Relaxed structures from a DFT study of Ruddlesden-Popper Sr3Ti2O7; (001) film clamped to the lattice of SrMoO3

They can include metastable forms, forms that only their symmetry keeps from distorting, and reference structures, such as a clean host or a free molecule. Many lattices were held, and may come from another functional. Learned potentials proposed many of the starting structures, and made any amorphous part.

A crystal, started in the Ruddlesden–Popper n = 2 structure (Sr3Ti2O7), relaxed in PBEsol while clamped as a (001) film:
{"group": "Fmm2", "cell": {"a": 5.588, "b": 20.0, "c": 5.588}, "sites": [["O", "4a", 0, 0, 0.9893], ["O", "8c", 0, 0.1942, 0.9906], ["O", "16e", 0.2482, 0.0963, 0.2454], ["Sr", "4a", 0, 0, 0.5102], ["Sr", "8c", 0, 0.1835, 0.5059], ["Ti", "8c", 0, 0.0979, 0.0107]]}

A crystal, started in the Ruddlesden–Popper n = 2 structure (Sr3Ti2O7), relaxed in PBEsol while clamped as a (001) film:
{"group": "Cmc2_1", "cell": {"a": 19.991, "b": 5.588, "c": 5.588}, "sites": [["O", "4a", 0, 0.236, 0.011], ["O", "8b", 0.0938, 0.4979, 0.7547], ["O", "8b", 0.0987, 0.0016, 0.7549], ["O", "8b", 0.1942, 0.2634, 0.0096], ["Sr", "4a", 0, 0.2489, 0.49], ["Sr", "8b", 0.1835, 0.2545, 0.4942], ["Ti", "8b", 0.0979, 0.2495, 0.9893]]}

A crystal, started in the Ruddlesden–Popper n = 2 structure (Sr3Ti2O7), relaxed in r2SCAN+rVV10 while clamped as a (001) film:
{"group": "Fmm2", "cell": {"a": 5.602, "b": 20.056, "c": 5.602}, "sites": [["O", "4a", 0, 0, 0.991], ["O", "8c", 0, 0.1939, 0.9925], ["O", "16e", 0.2482, 0.0961, 0.2455], ["Sr", "4a", 0, 0, 0.5081], ["Sr", "8c", 0, 0.1836, 0.5048], ["Ti", "8c", 0, 0.0977, 0.0099]]}

A crystal, started in the Ruddlesden–Popper n = 2 structure (Sr3Ti2O7), relaxed in LDA while clamped as a (001) film:
{"group": "Cmc2_1", "cell": {"a": 19.784, "b": 5.542, "c": 5.542}, "sites": [["O", "4a", 0, 0.2323, 0.0091], ["O", "8b", 0.0932, 0.4983, 0.7531], ["O", "8b", 0.0993, 0.0011, 0.7533], ["O", "8b", 0.1945, 0.2668, 0.0081], ["Sr", "4a", 0, 0.2487, 0.4925], ["Sr", "8b", 0.1834, 0.2554, 0.4957], ["Ti", "8b", 0.0979, 0.2495, 0.9923]]}
